Relaxed surfaces of PbAg4Cd8 (I4/mmm)

Miller indices refer to the conventional cell with roughly a = 9.8 Å, c = 5.6 Å. A slab's termination, or an adsorbate's site, needn't be the most stable one. Unless it was free, the lattice is the bulk crystal's, which may come from another functional.

A (100) slab (8 Ag, 16 Cd and 2 Pb atoms), relaxed in r2SCAN with the first 12 atoms held:
26
Lattice="5.6827 0 0 0 9.8019 0 0 0 22.7128" pbc="T T F"
Cd 2.841 0 9.326
Ag 1.421 2.45 9.66
Ag 4.262 2.45 9.66
Ag 1.421 7.351 9.66
Ag 4.262 7.351 9.66
Cd 0 4.901 9.995
Cd 0 0 10.602
Cd 2.841 1.509 12.111
Cd 0 2.785 12.111
Pb 2.841 4.901 12.111
Cd 0 7.017 12.111
Cd 2.841 8.293 12.111
Cd 2.841 2.162 7.118
Cd 2.841 7.639 7.118
Cd 0 3.404 7.157
Cd 0 6.398 7.157
Pb 0 0 7.355
Cd 2.841 4.901 8.68
Ag 1.441 2.463 14.55
Ag 4.242 2.463 14.55
Cd 0 4.901 14.456
Ag 1.441 7.339 14.55
Ag 4.242 7.339 14.55
Cd 2.841 0 14.849
Cd 0 0 14.922
Cd 2.841 4.901 15.325

A (100) slab (8 Ag, 16 Cd and 2 Pb atoms), relaxed in r2SCAN with the first 13 atoms held:
26
Lattice="5.6827 0 0 0 9.8019 0 0 0 22.7128" pbc="T T F"
Cd 2.841 2.162 5.868
Cd 0 3.404 5.907
Cd 0 6.398 5.907
Cd 2.841 7.639 5.868
Pb 0 0 6.105
Cd 2.841 4.901 7.43
Cd 2.841 0 8.076
Ag 1.421 2.45 8.41
Ag 4.262 2.45 8.41
Ag 1.421 7.351 8.41
Ag 4.262 7.351 8.41
Cd 0 4.901 8.745
Cd 0 0 9.352
Pb 2.841 4.901 10.67
Cd 2.841 1.5 10.865
Cd 0 2.818 10.913
Cd 0 6.984 10.913
Cd 2.841 8.302 10.865
Cd 0 4.901 13.231
Ag 1.442 2.456 13.324
Ag 4.241 2.456 13.324
Ag 1.442 7.346 13.324
Ag 4.241 7.346 13.324
Cd 2.841 0 13.604
Cd 0 0 13.707
Cd 2.841 4.901 13.978

A (100) slab (8 Ag, 16 Cd and 2 Pb atoms), relaxed in r2SCAN with the first 13 atoms held:
26
Lattice="5.6827 0 0 0 9.8019 0 0 0 22.7128" pbc="T T F"
Cd 2.841 4.901 6.138
Cd 0 0 6.541
Cd 2.841 0 6.614
Ag 1.441 2.463 6.913
Ag 4.242 2.463 6.913
Ag 1.441 7.339 6.913
Ag 4.242 7.339 6.913
Cd 0 4.901 7.007
Cd 2.841 1.509 9.352
Cd 0 2.785 9.352
Pb 2.841 4.901 9.352
Cd 0 7.017 9.352
Cd 2.841 8.293 9.352
Cd 0 0 10.823
Cd 0 4.901 11.488
Ag 1.423 2.427 11.801
Ag 4.26 2.427 11.801
Ag 1.423 7.375 11.801
Ag 4.26 7.375 11.801
Cd 2.841 0 12.328
Cd 2.841 4.901 12.717
Pb 0 0 14.097
Cd 0 3.4 14.315
Cd 0 6.402 14.315
Cd 2.841 2.28 14.374
Cd 2.841 7.522 14.374

A (100) slab with H added as an adsorbate (16 Ag, 32 Cd, 1 H and 4 Pb atoms), relaxed in r2SCAN with the first 26 atoms held:
53
Lattice="5.6827 9.8019 0 -5.6827 9.8019 0 0 0 22.7128" pbc="T T F"
Cd 0 3.404 5.907
Cd 0 6.398 5.907
Cd -2.841 7.639 5.868
Cd 2.841 7.639 5.868
Cd -2.841 11.964 5.868
Cd 2.841 11.964 5.868
Cd 0 13.206 5.907
Cd 0 16.199 5.907
Pb 0 0 6.105
Pb 0 9.802 6.105
Cd -2.841 4.901 7.43
Cd 2.841 4.901 7.43
Cd -2.841 9.802 8.076
Cd 2.841 9.802 8.076
Ag -1.421 2.45 8.41
Ag 1.421 2.45 8.41
Ag -4.262 7.351 8.41
Ag -1.421 7.351 8.41
Ag 1.421 7.351 8.41
Ag 4.262 7.351 8.41
Ag -1.421 12.252 8.41
Ag 1.421 12.252 8.41
Cd 0 4.901 8.745
Cd 0 14.703 8.745
Cd 0 0 9.352
Cd 0 9.802 9.352
Pb -2.841 14.637 10.678
Pb 2.841 14.689 10.652
Cd 2.841 8.231 10.833
Cd -2.841 8.276 10.803
Cd -2.841 11.288 10.809
Cd 2.841 11.281 10.825
Cd -0.005 2.912 10.912
Cd -0.017 6.881 10.92
Cd 0.005 12.714 10.912
Cd 0.017 16.683 10.92
Cd 0.007 9.739 12.49
Cd -0.007 19.54 12.49
Ag -1.427 7.262 13.332
Ag 1.443 7.288 13.306
Ag 1.433 12.143 13.289
Ag 4.25 12.143 13.289
Ag -4.249 12.208 13.294
Ag -1.434 12.208 13.294
Ag -1.443 17.09 13.306
Ag 1.427 17.063 13.332
Cd 0 4.829 13.422
Cd 0 14.631 13.422
Cd -2.841 9.829 13.548
Cd 2.841 9.718 13.647
Cd 2.841 14.531 13.951
Cd -2.841 14.648 13.992
H -2.841 7.985 14.387

A (100) slab with H added as an adsorbate (16 Ag, 32 Cd, 1 H and 4 Pb atoms), relaxed in r2SCAN with the first 26 atoms held:
53
Lattice="5.6827 9.8019 0 -5.6827 9.8019 0 0 0 22.7128" pbc="T T F"
Cd 0 3.404 5.907
Cd 0 6.398 5.907
Cd -2.841 7.639 5.868
Cd 2.841 7.639 5.868
Cd -2.841 11.964 5.868
Cd 2.841 11.964 5.868
Cd 0 13.206 5.907
Cd 0 16.199 5.907
Pb 0 0 6.105
Pb 0 9.802 6.105
Cd -2.841 4.901 7.43
Cd 2.841 4.901 7.43
Cd -2.841 9.802 8.076
Cd 2.841 9.802 8.076
Ag -1.421 2.45 8.41
Ag 1.421 2.45 8.41
Ag -4.262 7.351 8.41
Ag -1.421 7.351 8.41
Ag 1.421 7.351 8.41
Ag 4.262 7.351 8.41
Ag -1.421 12.252 8.41
Ag 1.421 12.252 8.41
Cd 0 4.901 8.745
Cd 0 14.703 8.745
Cd 0 0 9.352
Cd 0 9.802 9.352
Pb -2.841 4.932 10.699
Pb -2.841 14.67 10.665
Cd 2.841 8.235 10.794
Cd -2.841 8.298 10.828
Cd -2.841 11.328 10.825
Cd 2.841 11.321 10.811
Cd -0.019 2.87 10.913
Cd -0.004 6.934 10.895
Cd 0.019 12.672 10.913
Cd 0.004 16.736 10.895
Cd -0.019 9.763 12.664
Cd 0.019 19.565 12.664
Cd -0.003 4.884 13.246
Cd 0.003 14.686 13.246
Ag -4.237 7.332 13.296
Ag -1.446 7.332 13.296
Ag 1.443 7.3 13.287
Ag -4.238 12.238 13.296
Ag -1.445 12.238 13.296
Ag 1.424 12.199 13.327
Ag 4.259 12.199 13.327
Ag -1.443 17.102 13.287
Cd 2.841 9.718 13.47
Cd -2.841 9.791 13.611
Cd -2.841 14.676 13.996
Cd -2.841 5.006 14.051
H 2.841 12.798 14.435

A (100) slab with H added as an adsorbate (16 Ag, 32 Cd, 1 H and 4 Pb atoms), relaxed in r2SCAN with the first 26 atoms held:
53
Lattice="5.6827 9.8019 0 -5.6827 9.8019 0 0 0 22.7128" pbc="T T F"
Cd -2.841 4.901 6.138
Cd 2.841 4.901 6.138
Cd 0 0 6.541
Cd 0 9.802 6.541
Cd -2.841 9.802 6.614
Cd 2.841 9.802 6.614
Ag -4.242 7.339 6.913
Ag -1.441 7.339 6.913
Ag 1.441 7.339 6.913
Ag 4.242 7.339 6.913
Ag -4.242 12.265 6.913
Ag -1.441 12.265 6.913
Ag 1.441 12.265 6.913
Ag 4.242 12.265 6.913
Cd 0 4.901 7.007
Cd 0 14.703 7.007
Cd 0 2.785 9.352
Pb -2.841 4.901 9.352
Pb 2.841 4.901 9.352
Cd 0 7.017 9.352
Cd -2.841 8.293 9.352
Cd 2.841 8.293 9.352
Cd -2.841 11.311 9.352
Cd 2.841 11.311 9.352
Cd 0 12.586 9.352
Cd 0 16.819 9.352
Cd -5.642 9.797 10.718
Cd -0.041 9.797 10.718
Cd 0.015 4.897 11.403
Cd -0.015 14.699 11.403
Ag -4.26 7.368 11.814
Ag -1.423 7.368 11.814
Ag 1.41 7.37 11.805
Ag 4.273 7.37 11.805
Ag 1.411 12.19 11.771
Ag 4.271 12.19 11.771
Ag -4.259 12.215 11.887
Ag -1.423 12.215 11.887
Cd 2.841 9.782 12.189
Cd -2.841 9.78 12.338
Cd 2.841 14.642 12.58
Cd 2.841 4.911 12.726
Pb 0.109 9.756 13.981
Pb 5.574 9.756 13.981
Cd -0.159 3.514 14.219
Cd 0.159 13.316 14.219
Cd 0.048 6.416 14.315
Cd -0.048 16.218 14.315
Cd -2.841 7.264 14.384
Cd 2.841 7.551 14.372
Cd 2.841 12.017 14.354
Cd -2.841 12.224 14.383
H -2.841 11.763 16.026

A (100) slab with CO added as an adsorbate (16 Ag, 1 C, 32 Cd, 1 O and 4 Pb atoms), relaxed in r2SCAN with the first 26 atoms held:
54
Lattice="5.6827 9.8019 0 -5.6827 9.8019 0 0 0 22.7128" pbc="T T F"
Cd 0 3.404 5.907
Cd 0 6.398 5.907
Cd -2.841 7.639 5.868
Cd 2.841 7.639 5.868
Cd -2.841 11.964 5.868
Cd 2.841 11.964 5.868
Cd 0 13.206 5.907
Cd 0 16.199 5.907
Pb 0 0 6.105
Pb 0 9.802 6.105
Cd -2.841 4.901 7.43
Cd 2.841 4.901 7.43
Cd -2.841 9.802 8.076
Cd 2.841 9.802 8.076
Ag -1.421 2.45 8.41
Ag 1.421 2.45 8.41
Ag -4.262 7.351 8.41
Ag -1.421 7.351 8.41
Ag 1.421 7.351 8.41
Ag 4.262 7.351 8.41
Ag -1.421 12.252 8.41
Ag 1.421 12.252 8.41
Cd 0 4.901 8.745
Cd 0 14.703 8.745
Cd 0 0 9.352
Cd 0 9.802 9.352
Pb 2.864 14.625 10.605
Pb -2.838 14.702 10.652
Cd 2.816 8.269 10.812
Cd -2.865 11.328 10.808
Cd 2.832 11.299 10.832
Cd -0.01 2.903 10.909
Cd -0.015 6.889 10.902
Cd -2.897 8.255 10.854
Cd -0.013 12.661 10.894
Cd 0.052 16.723 10.952
Cd 5.613 9.793 12.479
Cd -0.044 9.774 12.571
Ag -1.527 7.316 13.25
Ag 4.131 7.312 13.237
Cd -0.055 14.669 13.207
Ag 1.393 2.425 13.304
Cd -0.053 4.876 13.336
Ag 1.363 7.333 13.324
Ag -1.488 12.241 13.283
Ag 1.397 12.208 13.303
Ag 4.197 12.214 13.293
Cd -2.875 9.811 13.533
Ag 1.32 17.185 13.54
Cd 2.788 9.769 13.631
Cd 2.781 14.657 13.905
Cd 2.785 4.866 13.976
C 0.84 17.424 15.677
O 0.664 17.431 16.796

A (100) slab with CO added as an adsorbate (16 Ag, 1 C, 32 Cd, 1 O and 4 Pb atoms), relaxed in r2SCAN with the first 26 atoms held:
54
Lattice="5.6827 9.8019 0 -5.6827 9.8019 0 0 0 22.7128" pbc="T T F"
Cd 0 3.404 5.907
Cd 0 6.398 5.907
Cd -2.841 7.639 5.868
Cd 2.841 7.639 5.868
Cd -2.841 11.964 5.868
Cd 2.841 11.964 5.868
Cd 0 13.206 5.907
Cd 0 16.199 5.907
Pb 0 0 6.105
Pb 0 9.802 6.105
Cd -2.841 4.901 7.43
Cd 2.841 4.901 7.43
Cd -2.841 9.802 8.076
Cd 2.841 9.802 8.076
Ag -1.421 2.45 8.41
Ag 1.421 2.45 8.41
Ag -4.262 7.351 8.41
Ag -1.421 7.351 8.41
Ag 1.421 7.351 8.41
Ag 4.262 7.351 8.41
Ag -1.421 12.252 8.41
Ag 1.421 12.252 8.41
Cd 0 4.901 8.745
Cd 0 14.703 8.745
Cd 0 0 9.352
Cd 0 9.802 9.352
Pb -2.847 4.978 10.629
Pb 2.847 4.978 10.629
Cd -2.869 8.324 10.823
Cd 2.869 8.324 10.823
Cd 0 7.011 10.875
Cd -2.875 11.379 10.858
Cd 2.875 11.379 10.858
Cd 0 12.707 10.92
Cd 0 16.679 10.909
Cd 0 2.847 10.955
Cd 0 19.57 12.409
Cd 0 9.84 12.573
Cd 0 4.956 13.071
Ag -4.242 7.372 13.303
Ag -1.448 7.393 13.281
Ag 1.448 7.393 13.281
Ag 4.242 7.372 13.303
Ag -1.454 12.275 13.318
Ag 1.454 12.275 13.318
Cd 0 14.722 13.345
Ag -4.249 12.249 13.46
Ag 4.249 12.249 13.46
Cd -2.849 9.815 13.617
Cd 2.849 9.815 13.617
Cd -2.821 4.94 13.95
Cd 2.821 4.94 13.95
C 0 2.153 15.343
O 0 2.158 16.483

A (100) slab with CO added as an adsorbate (16 Ag, 1 C, 32 Cd, 1 O and 4 Pb atoms), relaxed in r2SCAN with the first 26 atoms held:
54
Lattice="5.6827 9.8019 0 -5.6827 9.8019 0 0 0 22.7128" pbc="T T F"
Cd 0 3.404 5.907
Cd 0 6.398 5.907
Cd -2.841 7.639 5.868
Cd 2.841 7.639 5.868
Cd -2.841 11.964 5.868
Cd 2.841 11.964 5.868
Cd 0 13.206 5.907
Cd 0 16.199 5.907
Pb 0 0 6.105
Pb 0 9.802 6.105
Cd -2.841 4.901 7.43
Cd 2.841 4.901 7.43
Cd -2.841 9.802 8.076
Cd 2.841 9.802 8.076
Ag -1.421 2.45 8.41
Ag 1.421 2.45 8.41
Ag -4.262 7.351 8.41
Ag -1.421 7.351 8.41
Ag 1.421 7.351 8.41
Ag 4.262 7.351 8.41
Ag -1.421 12.252 8.41
Ag 1.421 12.252 8.41
Cd 0 4.901 8.745
Cd 0 14.703 8.745
Cd 0 0 9.352
Cd 0 9.802 9.352
Pb -2.847 4.915 10.638
Pb -2.84 14.7 10.646
Cd -2.843 8.287 10.831
Cd 2.847 8.282 10.827
Cd -2.832 11.327 10.827
Cd 2.846 11.333 10.836
Cd -0.012 2.89 10.918
Cd 0.002 6.915 10.906
Cd 0.006 12.708 10.915
Cd 0.001 16.698 10.912
Cd -5.673 9.799 12.546
Cd 0.005 9.806 12.571
Cd 0.007 4.907 13.286
Ag -4.233 7.358 13.3
Ag -1.439 7.359 13.299
Ag 1.451 7.354 13.296
Ag 4.245 7.357 13.302
Ag -4.222 12.257 13.293
Ag -1.432 12.253 13.308
Ag 1.459 12.254 13.302
Cd 0.008 14.706 13.334
Ag 4.259 12.244 13.356
Cd -2.834 9.806 13.624
Cd 2.844 9.799 13.61
Cd -2.831 4.907 13.976
Cd -2.834 14.71 13.985
C -0.502 2.177 16.338
O -0.471 3.015 17.094

A (100) slab (16 Ag, 32 Cd and 4 Pb atoms), relaxed in r2SCAN with the first 26 atoms held:
52
Lattice="5.6827 9.8019 0 -5.6827 9.8019 0 0 0 22.7128" pbc="T T F"
Cd 0 3.404 5.907
Cd 0 6.398 5.907
Cd -2.841 7.639 5.868
Cd 2.841 7.639 5.868
Cd -2.841 11.964 5.868
Cd 2.841 11.964 5.868
Cd 0 13.206 5.907
Cd 0 16.199 5.907
Pb 0 0 6.105
Pb 0 9.802 6.105
Cd -2.841 4.901 7.43
Cd 2.841 4.901 7.43
Cd -2.841 9.802 8.076
Cd 2.841 9.802 8.076
Ag -1.421 2.45 8.41
Ag 1.421 2.45 8.41
Ag -4.262 7.351 8.41
Ag -1.421 7.351 8.41
Ag 1.421 7.351 8.41
Ag 4.262 7.351 8.41
Ag -1.421 12.252 8.41
Ag 1.421 12.252 8.41
Cd 0 4.901 8.745
Cd 0 14.703 8.745
Cd 0 0 9.352
Cd 0 9.802 9.352
Pb 2.833 4.903 10.647
Pb 2.845 14.695 10.648
Cd -2.847 8.272 10.833
Cd 2.838 8.276 10.831
Cd -2.847 11.319 10.831
Cd 2.836 11.318 10.83
Cd -0.002 2.895 10.912
Cd -0.007 6.902 10.913
Cd -0.004 12.706 10.915
Cd -0.001 16.695 10.915
Cd -0.016 9.794 12.597
Cd 5.667 9.791 12.613
Cd -0.013 4.893 13.331
Ag -4.253 7.344 13.31
Ag -1.461 7.343 13.302
Ag 1.431 7.345 13.304
Ag 4.223 7.339 13.3
Ag -4.252 12.237 13.305
Ag -1.459 12.242 13.298
Ag 1.431 12.243 13.304
Ag 4.223 12.245 13.298
Cd -0.013 14.694 13.367
Cd -2.858 9.792 13.638
Cd 2.827 9.794 13.625
Cd 2.824 4.888 13.992
Cd 2.828 14.696 13.998
